Relaxed point defects in Ti3Sn2O10 (Cmm2)

Each is one defect in a periodic cell, named by the atoms that it adds and removes. Nearby atoms may have rearranged, and its site needn't be the most stable one. Unless it was free, the lattice is the bulk crystal's, which may come from another functional.

As in place of one Sn atom (AsO80Sn15Ti24, charge +1), loosely relaxed in r2SCAN:
120
Lattice="6.5914 -6.5968 0 -6.5914 -6.5968 0 0 0 -15.2957" pbc="T T T"
Ti -3.29 -9.896 -15.288
O -1.307 -9.897 -15.262
O 1.306 -9.898 -15.262
Ti 3.29 -9.898 -15.288
Ti -0.004 -6.584 -15.292
O 1.982 -6.584 -15.294
Ti 6.588 -6.598 -15.292
O -1.316 -3.299 -15.29
O 1.315 -3.299 -15.289
O 0 -11.892 -13.858
Ti 0 -9.87 -13.859
O -0.001 -7.904 -13.859
Ti -3.3 -6.599 -13.877
Ti 3.291 -6.597 -13.877
Ti 0 -3.282 -13.885
O -3.264 -8.618 -13.833
O 3.262 -8.619 -13.832
O -0.001 -5.329 -13.837
O -3.327 -4.574 -13.832
O 3.326 -4.574 -13.832
O 0 -1.27 -13.838
Ti -0.006 -13.134 -12.359
O -4.618 -6.583 -12.427
O -1.973 -6.61 -12.427
O 1.972 -6.609 -12.429
O 4.619 -6.583 -12.428
O -1.325 -3.297 -12.42
O 1.324 -3.297 -12.42
Ti -0.003 -6.62 -12.347
Ti -3.29 -3.297 -12.341
Ti 3.292 -3.3 -12.338
O -1.228 -9.893 -12.243
O 1.227 -9.894 -12.244
O -0.001 -11.793 -10.852
As 0.001 -9.889 -10.876
O 0 -7.994 -10.852
Sn -3.295 -6.596 -10.862
Sn 3.294 -6.597 -10.868
O 0 -5.406 -10.85
Sn -0.001 -3.293 -10.868
O -3.316 -8.654 -10.847
O 3.314 -8.653 -10.847
O -3.278 -4.54 -10.847
O 3.277 -4.54 -10.847
O 0 -1.185 -10.847
O -1.25 -9.895 -9.494
O 1.248 -9.895 -9.493
Ti -0.003 -13.18 -9.3
O -4.642 -6.587 -9.321
O -1.95 -6.605 -9.322
Ti 0 -6.62 -9.287
O 1.952 -6.604 -9.322
O 4.637 -6.588 -9.322
Ti -3.294 -3.3 -9.329
O -1.342 -3.298 -9.322
O 1.342 -3.299 -9.322
Ti 3.295 -3.299 -9.325
O -0.001 -11.94 -7.791
Sn 0 -9.897 -7.821
O -3.256 -8.662 -7.82
O 3.254 -8.662 -7.819
O 0.001 -7.853 -7.795
Sn -3.295 -6.596 -7.774
Sn 3.295 -6.596 -7.769
O 0 -5.372 -7.805
O -3.337 -4.53 -7.821
O 3.336 -4.531 -7.821
Sn -0.001 -3.299 -7.764
O 0 -1.226 -7.806
Ti -0.001 -13.191 -6.251
Ti -3.283 -9.895 -6.255
Ti 3.283 -9.892 -6.258
O -1.31 -9.896 -6.227
O 1.31 -9.896 -6.226
O -4.615 -6.607 -6.201
O -1.978 -6.588 -6.201
Ti -0.001 -6.594 -6.241
O 1.976 -6.588 -6.2
O 4.615 -6.607 -6.199
O -1.325 -3.299 -6.207
O 1.324 -3.3 -6.208
O 0 -11.875 -4.809
Ti -0.001 -9.897 -4.76
O -3.286 -8.58 -4.815
O 3.285 -8.58 -4.814
O -0.001 -7.917 -4.809
O -0.001 -5.281 -4.807
O -3.306 -4.616 -4.814
O 3.306 -4.615 -4.813
O 0 -1.321 -4.807
Ti -3.296 -6.594 -4.746
Ti 3.296 -6.596 -4.747
Ti -0.001 -3.294 -4.747
Sn -0.001 -13.191 -3.197
Sn -3.292 -9.895 -3.198
O -1.257 -9.896 -3.239
O 1.256 -9.896 -3.239
Sn 3.29 -9.896 -3.199
O -4.555 -6.602 -3.237
O -2.036 -6.593 -3.236
Sn 0 -6.605 -3.195
O 2.036 -6.593 -3.237
O 4.554 -6.602 -3.237
O -1.263 -3.3 -3.239
O 1.261 -3.3 -3.239
O -0.001 -11.931 -1.553
Sn 0 -9.896 -1.596
O 3.285 -8.639 -1.55
O 0 -7.862 -1.55
Sn -3.296 -6.598 -1.6
Sn 3.295 -6.598 -1.601
O 0 -5.337 -1.554
Sn 0 -3.297 -1.604
O 0 -1.26 -1.555
O -3.286 -8.639 -1.55
O -3.306 -4.556 -1.55
O 3.305 -4.556 -1.55
O -4.609 -6.608 0.001
O -1.981 -6.584 0.001
O 4.608 -6.609 0.001

As in place of one Sn atom (AsO80Sn15Ti24, charge -1), loosely relaxed in r2SCAN:
120
Lattice="6.5914 -6.5968 0 -6.5914 -6.5968 0 0 0 -15.2957" pbc="T T T"
Ti 0 -13.191 -15.278
Ti 0 -6.593 -15.281
O 0.001 -11.909 -13.863
O -3.309 -8.601 -13.865
O 3.308 -8.601 -13.863
O 0.001 -7.871 -13.868
Ti -3.297 -6.598 -13.882
Ti 3.297 -6.596 -13.882
O -3.294 -4.585 -13.858
O 3.293 -4.585 -13.859
Ti 0.001 -3.262 -13.886
O 0 -1.291 -13.865
Ti 0 -9.9 -13.785
O 0.001 -5.318 -13.843
O -1.34 -9.873 -12.475
O 1.337 -9.871 -12.467
Ti -3.286 -9.892 -12.371
Ti 3.287 -9.892 -12.372
O -4.617 -6.59 -12.423
O -1.977 -6.603 -12.423
Ti 0.001 -6.596 -12.365
O 1.978 -6.603 -12.423
O 4.619 -6.589 -12.424
O -1.325 -3.301 -12.43
O 1.325 -3.3 -12.43
Ti 0.001 -13.162 -12.318
Sn -3.294 -6.594 -10.862
Sn 3.296 -6.594 -10.862
Sn 0.001 -3.305 -10.866
O 0.001 -11.986 -10.826
As 0.003 -9.808 -10.758
O -3.292 -8.653 -10.838
O 3.294 -8.653 -10.838
O 0.001 -7.843 -10.819
O 0 -5.357 -10.839
O -3.307 -4.535 -10.837
O 3.308 -4.535 -10.838
O -0.001 -1.257 -10.839
Ti 0.001 -13.158 -9.33
Ti -3.29 -9.892 -9.319
O -1.313 -9.86 -9.301
O 1.31 -9.859 -9.306
Ti 3.293 -9.892 -9.319
O -4.632 -6.597 -9.304
O -1.959 -6.596 -9.303
Ti 0.001 -6.614 -9.301
O 1.96 -6.595 -9.303
O 4.633 -6.595 -9.304
O -1.345 -3.299 -9.304
O 1.345 -3.298 -9.304
O 0.001 -11.952 -7.77
O -3.292 -8.652 -7.775
O 3.292 -8.653 -7.776
O 0.001 -7.829 -7.763
O 0.001 -5.35 -7.774
O -3.313 -4.533 -7.785
O 3.312 -4.534 -7.783
Sn 0.002 -3.299 -7.753
O 0 -1.246 -7.758
Sn 0.002 -9.892 -7.733
Sn -3.298 -6.592 -7.749
Sn 3.298 -6.593 -7.748
Ti -3.296 -9.89 -6.256
Ti 3.296 -9.89 -6.255
Ti 0 -0.02 -6.269
O -1.323 -9.892 -6.172
O 1.324 -9.892 -6.171
O -4.617 -6.595 -6.181
O -1.978 -6.586 -6.183
Ti 0 -6.591 -6.245
O 1.978 -6.586 -6.182
O 4.617 -6.594 -6.181
O -1.323 -3.301 -6.181
O 1.324 -3.3 -6.179
O 0 -11.865 -4.788
O -3.296 -8.573 -4.8
O 3.297 -8.573 -4.8
O 0 -7.908 -4.798
O 0 -5.275 -4.79
O -3.296 -4.615 -4.793
O 3.297 -4.616 -4.793
O 0 -1.317 -4.794
Ti -0.001 -9.91 -4.719
Ti -3.297 -6.591 -4.735
Ti 3.297 -6.59 -4.735
Ti -0.001 -3.297 -4.732
Sn 0 -13.189 -3.191
Sn -3.296 -9.887 -3.195
O -1.26 -9.886 -3.224
O 1.261 -9.886 -3.224
Sn 3.297 -9.887 -3.195
O -4.555 -6.594 -3.233
O -2.036 -6.597 -3.233
Sn 0 -6.602 -3.189
O 2.037 -6.597 -3.233
O 4.556 -6.594 -3.233
O -1.26 -3.294 -3.233
O 1.26 -3.294 -3.233
O 0 -11.934 -1.557
Sn 0.001 -9.892 -1.58
O -3.304 -8.627 -1.564
O 3.306 -8.627 -1.564
O 0 -7.851 -1.553
Sn -3.295 -6.593 -1.6
Sn 3.296 -6.593 -1.6
O 0.001 -5.334 -1.562
O -3.29 -4.558 -1.567
O 3.291 -4.558 -1.567
Sn 0 -3.297 -1.593
O 0 -1.259 -1.56
Ti -3.263 -9.896 -0.005
O -1.331 -9.892 -0.021
O 1.332 -9.892 -0.02
Ti 3.264 -9.896 -0.005
O -4.608 -6.589 -0.006
O -1.984 -6.59 -0.005
O 1.986 -6.59 -0.005
O 4.609 -6.59 -0.006
O -1.314 -3.305 -0.004
O 1.314 -3.304 -0.005

As in place of one Sn atom (AsO80Sn15Ti24, atomic moments summing to 0.9 μB), loosely relaxed in r2SCAN:
120
Lattice="6.5914 -6.5968 0 -6.5914 -6.5968 0 0 0 -15.2957" pbc="T T T"
O 0.002 -11.908 -13.864
Ti 0.002 -9.892 -13.879
O -3.286 -8.611 -13.858
O 3.289 -8.611 -13.858
O 0.002 -7.883 -13.865
Ti -3.295 -6.598 -13.886
Ti 3.297 -6.598 -13.886
O 0.001 -5.311 -13.857
O -3.302 -4.582 -13.857
O 3.305 -4.582 -13.857
Ti 0.001 -3.298 -13.888
O 0.001 -1.286 -13.858
Ti -3.286 -9.898 -12.36
O -1.315 -9.895 -12.414
O 1.317 -9.895 -12.413
Ti 3.287 -9.898 -12.359
O -4.612 -6.606 -12.427
O -1.976 -6.587 -12.427
Ti 0.001 -6.584 -12.35
O 1.979 -6.587 -12.427
O 4.615 -6.607 -12.427
O -1.325 -3.298 -12.423
O 1.327 -3.298 -12.423
Ti 0.001 -0.012 -12.354
Sn -3.294 -6.596 -10.858
Sn 3.297 -6.596 -10.858
Sn 0.001 -3.298 -10.86
O 0.001 -11.94 -10.849
Sn 0 -9.895 -10.828
O -3.258 -8.661 -10.825
O 3.261 -8.661 -10.825
O 0.001 -7.851 -10.849
O 0.002 -5.364 -10.839
O -3.33 -4.532 -10.827
O 3.333 -4.532 -10.827
O 0.002 -1.231 -10.837
Ti 0.001 -13.148 -9.297
Ti -3.298 -9.89 -9.29
O -4.636 -6.584 -9.309
O -1.953 -6.608 -9.309
Ti 0.001 -6.64 -9.294
O 1.956 -6.609 -9.309
O 4.639 -6.584 -9.309
Ti -3.291 -3.293 -9.288
O -1.345 -3.298 -9.309
O 1.347 -3.298 -9.309
O -1.257 -9.896 -9.17
O 1.26 -9.895 -9.17
O 0.002 -11.825 -7.786
As 0.001 -9.896 -7.759
O -3.308 -8.652 -7.794
O 3.31 -8.652 -7.794
O 0.002 -7.964 -7.786
Sn -3.294 -6.597 -7.762
Sn 3.297 -6.598 -7.763
O 0.002 -5.384 -7.786
O -3.281 -4.541 -7.789
O 3.284 -4.541 -7.789
Sn 0.001 -3.298 -7.758
O 0.002 -1.211 -7.785
O -1.241 -9.894 -6.366
O 1.245 -9.894 -6.366
Ti 0.001 -13.17 -6.264
Ti 0.001 -6.624 -6.264
Ti -3.302 -3.306 -6.27
Ti 3.3 -3.306 -6.271
O -4.615 -6.591 -6.197
O -1.975 -6.599 -6.197
O 1.977 -6.599 -6.197
O 4.617 -6.591 -6.197
O -1.328 -3.297 -6.196
O 1.332 -3.297 -6.196
O 0.001 -11.866 -4.804
Ti -0.001 -9.896 -4.796
O -3.257 -8.58 -4.824
O 3.259 -8.58 -4.825
O 0.001 -7.922 -4.804
Ti -3.295 -6.605 -4.75
Ti 3.296 -6.604 -4.75
O 0.001 -5.283 -4.819
O -3.333 -4.605 -4.828
O 3.335 -4.605 -4.828
O 0.001 -1.311 -4.82
Ti -0.001 -3.3 -4.745
O -1.26 -9.894 -3.259
O 1.262 -9.894 -3.259
Sn -3.285 -9.895 -3.206
Sn 3.287 -9.895 -3.206
O -4.552 -6.609 -3.246
O -2.037 -6.58 -3.247
Sn 0.001 -6.593 -3.208
O 2.039 -6.58 -3.246
O 4.555 -6.61 -3.246
O -1.265 -3.297 -3.247
O 1.267 -3.297 -3.247
Sn 0.001 -0.002 -3.208
O 0.001 -11.937 -1.566
Sn 0.002 -9.894 -1.63
O -3.291 -8.634 -1.565
O 3.293 -8.634 -1.566
O 0.001 -7.852 -1.566
Sn -3.294 -6.596 -1.61
Sn 3.298 -6.596 -1.61
O 0.002 -5.332 -1.568
O -3.298 -4.559 -1.566
O 3.301 -4.559 -1.565
Sn 0.002 -3.298 -1.608
O 0.001 -1.263 -1.569
Ti 0.001 -13.184 -0.001
Ti -3.286 -9.894 -0.005
O -1.31 -9.895 -0.015
O 1.312 -9.895 -0.014
Ti 3.29 -9.894 -0.004
O -4.607 -6.598 -0.01
O -1.982 -6.594 -0.009
Ti 0.001 -6.604 0
O 1.985 -6.594 -0.01
O 4.61 -6.598 -0.009
O -1.315 -3.298 -0.007
O 1.317 -3.298 -0.007

As in place of one Sn atom (AsO80Sn15Ti24, charge +1), loosely relaxed in HSE06:
120
Lattice="6.5914 -6.5968 0 -6.5914 -6.5968 0 0 0 -15.2957" pbc="T T T"
Ti -3.289 -9.897 -15.284
O -1.301 -9.896 -15.26
O 1.3 -9.896 -15.26
Ti 3.289 -9.898 -15.285
O -4.603 -6.606 -15.293
O -1.989 -6.586 -15.292
Ti -0.005 -6.58 -15.289
O 1.988 -6.587 -15.292
O 4.602 -6.606 -15.292
O -1.309 -3.299 -15.287
O 1.308 -3.299 -15.287
Ti -0.004 -0.003 -15.29
O -0.001 -11.898 -13.859
Ti 0 -9.868 -13.862
O -0.001 -7.898 -13.862
Ti -3.301 -6.6 -13.879
Ti 3.29 -6.597 -13.88
Ti 0.001 -3.279 -13.891
O -3.271 -8.627 -13.834
O 3.27 -8.627 -13.834
O -0.001 -5.339 -13.838
O -3.321 -4.566 -13.833
O 3.32 -4.567 -13.833
O -0.001 -1.261 -13.842
Ti -0.005 -13.13 -12.359
O -4.613 -6.583 -12.429
O -1.979 -6.61 -12.428
O 1.978 -6.61 -12.429
O 4.614 -6.582 -12.429
O -1.315 -3.297 -12.419
O 1.314 -3.298 -12.419
Ti -0.004 -6.629 -12.349
Ti -3.28 -3.297 -12.339
Ti 3.281 -3.3 -12.336
O -1.223 -9.894 -12.241
O 1.222 -9.894 -12.241
O -0.001 -11.796 -10.854
As 0 -9.89 -10.873
O 0 -7.993 -10.851
Sn -3.296 -6.598 -10.865
Sn 3.295 -6.598 -10.867
O 0 -5.419 -10.85
Sn 0 -3.294 -10.866
O -3.321 -8.66 -10.846
O 3.32 -8.66 -10.845
O -3.271 -4.535 -10.845
O 3.271 -4.535 -10.846
O 0 -1.176 -10.846
O -1.246 -9.896 -9.491
O 1.245 -9.896 -9.491
Ti -0.001 -13.176 -9.296
O -4.636 -6.585 -9.32
O -1.955 -6.608 -9.32
Ti 0 -6.627 -9.283
O 1.956 -6.608 -9.32
O 4.634 -6.586 -9.32
Ti -3.284 -3.302 -9.327
O -1.334 -3.299 -9.321
O 1.334 -3.3 -9.32
Ti 3.284 -3.299 -9.324
O -0.001 -11.942 -7.792
Sn 0 -9.897 -7.822
O -3.263 -8.666 -7.821
O 3.262 -8.667 -7.821
O 0 -7.852 -7.794
Sn -3.296 -6.596 -7.769
Sn 3.295 -6.596 -7.767
O 0 -5.38 -7.807
O -3.33 -4.527 -7.821
O 3.329 -4.527 -7.822
Sn 0 -3.3 -7.759
O 0 -1.219 -7.808
Ti -3.28 -9.893 -6.254
Ti 3.278 -9.891 -6.258
Ti 0 -13.188 -6.25
O -1.306 -9.895 -6.229
O 1.305 -9.896 -6.229
O -4.611 -6.605 -6.201
O -1.981 -6.589 -6.2
Ti -0.001 -6.594 -6.238
O 1.98 -6.589 -6.2
O 4.611 -6.605 -6.2
O -1.322 -3.299 -6.207
O 1.321 -3.299 -6.206
O 0 -11.881 -4.81
Ti -0.001 -9.897 -4.766
O -3.287 -8.585 -4.815
O 3.286 -8.585 -4.815
O -0.001 -7.911 -4.81
O -0.001 -5.285 -4.808
O -3.306 -4.609 -4.815
O 3.305 -4.609 -4.815
O 0 -1.313 -4.809
Ti -3.297 -6.593 -4.749
Ti 3.296 -6.595 -4.749
Ti -0.001 -3.291 -4.748
Sn 0 -13.19 -3.191
Sn -3.29 -9.895 -3.193
O -1.253 -9.896 -3.244
O 1.252 -9.896 -3.244
Sn 3.289 -9.895 -3.194
O -4.552 -6.6 -3.241
O -2.039 -6.594 -3.24
Sn 0 -6.604 -3.189
O 2.039 -6.594 -3.241
O 4.552 -6.601 -3.241
O -1.26 -3.299 -3.243
O 1.259 -3.299 -3.243
O -0.001 -11.93 -1.551
Sn 0 -9.895 -1.601
O 0 -7.86 -1.55
Sn -3.296 -6.598 -1.604
Sn 3.295 -6.598 -1.605
O -0.001 -5.337 -1.554
Sn 0 -3.298 -1.61
O 0 -1.259 -1.555
O -3.287 -8.64 -1.549
O 3.287 -8.64 -1.549
O -3.305 -4.555 -1.549
O 3.304 -4.555 -1.549

As in place of one Sn atom (AsO80Sn15Ti24, atomic moments summing to 0.9 μB), loosely relaxed in HSE06:
120
Lattice="6.5914 -6.5968 0 -6.5914 -6.5968 0 0 0 -15.2957" pbc="T T T"
Ti -0.007 -6.595 -15.287
Ti 6.585 -6.593 -15.288
O -1.306 -3.299 -15.286
O 1.305 -3.298 -15.286
O 0 -11.927 -13.859
O -0.001 -7.862 -13.861
Ti -3.304 -6.602 -13.88
Ti 3.288 -6.6 -13.879
Ti -0.001 -3.271 -13.944
Ti 0 -9.89 -13.765
O -3.257 -8.625 -13.829
O 3.256 -8.625 -13.829
O -0.001 -5.335 -13.84
O -3.336 -4.568 -13.828
O 3.335 -4.568 -13.828
O -0.001 -1.265 -13.844
O -4.612 -6.588 -12.423
O -1.981 -6.604 -12.423
Ti -0.006 -6.614 -12.369
O 1.98 -6.604 -12.425
O 4.614 -6.589 -12.424
Ti -3.272 -3.299 -12.351
O -1.328 -3.298 -12.413
O 1.328 -3.298 -12.413
Ti -0.005 -13.145 -12.349
Ti 3.271 -3.3 -12.349
O -1.237 -9.894 -12.172
O 1.236 -9.894 -12.172
Sn -3.296 -6.598 -10.855
Sn 3.296 -6.598 -10.86
Sn 0.001 -3.3 -10.873
O -0.001 -11.833 -10.83
As -0.001 -9.883 -10.841
O -3.325 -8.656 -10.829
O 3.324 -8.656 -10.828
O 0 -7.962 -10.823
O 0 -5.407 -10.844
O -3.267 -4.539 -10.83
O 3.266 -4.539 -10.829
O -0.001 -1.192 -10.841
O -1.245 -9.897 -9.462
O 1.244 -9.897 -9.463
Ti 0 -13.166 -9.307
O -4.637 -6.586 -9.314
O -1.954 -6.607 -9.314
Ti 0.001 -6.64 -9.307
O 1.958 -6.607 -9.314
O 4.634 -6.587 -9.314
Ti -3.272 -3.301 -9.339
O -1.334 -3.3 -9.32
O 1.334 -3.3 -9.319
Ti 3.272 -3.299 -9.338
O 0 -11.944 -7.788
Sn 0 -9.896 -7.805
O -3.266 -8.665 -7.813
O 3.266 -8.665 -7.813
O 0 -7.848 -7.792
Sn -3.296 -6.596 -7.768
Sn 3.296 -6.596 -7.763
O 0 -5.374 -7.795
O -3.325 -4.528 -7.813
O 3.325 -4.528 -7.814
Sn 0 -3.299 -7.761
O -0.001 -1.224 -7.797
Ti 0 -13.192 -6.258
Ti -3.278 -9.892 -6.266
Ti 3.276 -9.891 -6.268
Ti 0 -6.582 -6.255
O -1.31 -9.895 -6.224
O 1.31 -9.895 -6.224
O -4.611 -6.603 -6.198
O -1.981 -6.591 -6.199
O 1.98 -6.591 -6.197
O 4.612 -6.603 -6.197
O -1.321 -3.299 -6.204
O 1.32 -3.299 -6.204
O 0 -11.881 -4.81
Ti -0.002 -9.889 -4.757
O -3.289 -8.584 -4.817
O 3.289 -8.584 -4.817
O -0.001 -7.912 -4.809
Ti -3.296 -6.592 -4.75
Ti 3.295 -6.594 -4.751
O -0.001 -5.286 -4.812
O -3.302 -4.611 -4.817
O 3.302 -4.611 -4.816
O 0 -1.314 -4.81
Ti -0.002 -3.289 -4.75
O -1.256 -9.896 -3.253
O 1.255 -9.896 -3.253
O -4.553 -6.598 -3.246
O -2.039 -6.596 -3.246
Sn 0 -6.598 -3.196
O 2.039 -6.596 -3.246
O 4.552 -6.598 -3.246
Sn 6.591 -6.596 -3.196
Sn -3.296 -3.298 -3.204
O -1.255 -3.299 -3.25
O 1.255 -3.299 -3.25
Sn 3.295 -3.299 -3.204
O 0 -11.943 -1.561
Sn 0 -9.895 -1.605
O -3.306 -8.634 -1.57
O 3.305 -8.634 -1.569
O 0 -7.847 -1.561
Sn -3.296 -6.598 -1.611
Sn 3.296 -6.598 -1.611
O 0 -5.333 -1.564
O -3.286 -4.561 -1.57
O 3.285 -4.561 -1.57
Sn 0 -3.299 -1.606
O 0 -1.264 -1.564
O -1.339 -9.896 -0.059
O 1.339 -9.896 -0.059
Ti -3.192 -9.898 -0.007
Ti 3.192 -9.898 -0.007
O -4.6 -6.605 0.001
O -1.994 -6.588 0.001
O 1.993 -6.588 0.001
O 4.599 -6.605 0.001

As in place of one Sn atom (AsO80Sn15Ti24, charge -1), loosely relaxed in HSE06:
120
Lattice="6.5914 -6.5968 0 -6.5914 -6.5968 0 0 0 -15.2957" pbc="T T T"
Ti 0 -13.182 -15.271
Ti 0 -6.605 -15.283
O 0.001 -11.93 -13.859
O -3.328 -8.606 -13.88
O 3.327 -8.606 -13.879
O 0.001 -7.856 -13.86
Ti -3.303 -6.605 -13.888
Ti 3.303 -6.603 -13.888
O -3.279 -4.585 -13.871
O 3.279 -4.585 -13.872
Ti 0 -3.234 -13.907
O 0 -1.286 -13.875
Ti 0 -9.906 -13.757
O 0 -5.339 -13.843
O -1.382 -9.863 -12.563
O 1.381 -9.863 -12.558
Ti -3.276 -9.895 -12.384
Ti 3.277 -9.894 -12.385
O -4.607 -6.593 -12.421
O -1.979 -6.606 -12.417
Ti 0 -6.566 -12.389
O 1.98 -6.605 -12.417
O 4.608 -6.593 -12.421
O -1.32 -3.309 -12.437
O 1.321 -3.309 -12.438
Ti 0 -13.167 -12.3
Sn -3.291 -6.591 -10.855
Sn 3.292 -6.592 -10.855
Sn 0.001 -3.318 -10.882
O 0 -12.055 -10.819
O -3.285 -8.658 -10.831
O 3.286 -8.658 -10.83
O 0.002 -7.835 -10.773
O 0 -5.371 -10.832
O -3.318 -4.526 -10.826
O 3.32 -4.526 -10.826
O 0.001 -1.28 -10.838
As 0.001 -9.702 -10.655
Ti 0.001 -13.16 -9.345
O -1.287 -9.812 -9.283
O 1.285 -9.813 -9.285
O -4.627 -6.604 -9.304
O -1.959 -6.583 -9.295
Ti 0.001 -6.582 -9.259
O 1.96 -6.582 -9.295
O 4.628 -6.604 -9.304
Ti -3.274 -3.289 -9.326
O -1.339 -3.305 -9.307
O 1.34 -3.306 -9.307
Ti 3.278 -3.289 -9.326
O 0 -11.961 -7.772
O -3.298 -8.654 -7.773
O 3.298 -8.654 -7.774
O 0 -5.345 -7.759
O -3.323 -4.522 -7.789
O 3.324 -4.522 -7.788
Sn 0.001 -3.293 -7.752
Sn 0 -9.9 -7.692
O 0.001 -7.816 -7.749
Sn -3.301 -6.587 -7.75
Sn 3.302 -6.587 -7.75
O 0.001 -1.251 -7.745
Ti -3.301 -9.88 -6.258
Ti 3.3 -9.88 -6.257
Ti 0 -0.036 -6.273
O -1.323 -9.892 -6.156
O 1.323 -9.892 -6.157
O -4.612 -6.592 -6.182
O -1.984 -6.587 -6.185
Ti 0 -6.605 -6.223
O 1.985 -6.587 -6.185
O 4.613 -6.593 -6.182
O -1.318 -3.303 -6.182
O 1.319 -3.304 -6.182
O 0 -11.875 -4.785
O -3.298 -8.577 -4.802
O 3.299 -8.577 -4.802
O 0.001 -7.906 -4.793
O 0 -5.278 -4.789
O -3.294 -4.611 -4.798
O 3.294 -4.611 -4.798
O 0.001 -1.314 -4.798
Ti 0 -9.934 -4.7
Ti -3.297 -6.584 -4.737
Ti 3.298 -6.583 -4.737
Ti -0.001 -3.302 -4.731
O -1.257 -9.892 -3.222
O 1.258 -9.892 -3.222
O -4.551 -6.594 -3.238
O -2.038 -6.597 -3.238
Sn 0 -6.6 -3.183
O 2.039 -6.597 -3.238
O 4.552 -6.594 -3.238
Sn -3.292 -3.294 -3.198
O -1.253 -3.297 -3.239
O 1.254 -3.297 -3.239
Sn 3.292 -3.294 -3.198
Sn 0 -0.004 -3.187
O 0 -11.941 -1.559
Sn 0.001 -9.897 -1.576
O -3.308 -8.632 -1.573
O 3.308 -8.632 -1.573
O 0 -7.853 -1.557
Sn -3.294 -6.596 -1.606
Sn 3.295 -6.597 -1.606
O 0 -5.339 -1.562
O -3.285 -4.56 -1.575
O 3.286 -4.56 -1.575
Sn 0 -3.299 -1.595
O 0 -1.26 -1.563
Ti -3.239 -9.9 -0.007
O -1.33 -9.894 -0.034
O 1.331 -9.894 -0.033
Ti 3.24 -9.9 -0.007
O -4.601 -6.585 -0.007
O -1.989 -6.603 -0.005
O 1.99 -6.603 -0.005
O 4.602 -6.585 -0.006
O -1.305 -3.309 -0.005
O 1.306 -3.309 -0.005
